Relaxed crystal structures

KNdZnTe3 (Cmcm), relaxed in r2SCAN+rVV10:
{"group": "Cmcm", "cell": {"a": 4.438, "b": 15.351, "c": 11.891}, "sites": [["K", "4c", 0, 0.2503, 0.25], ["Nd", "4a", 0, 0, 0], ["Zn", "4c", 0, 0.5372, 0.25], ["Te", "4c", 0, 0.9295, 0.25], ["Te", "8f", 0, 0.3638, 0.5683]]}
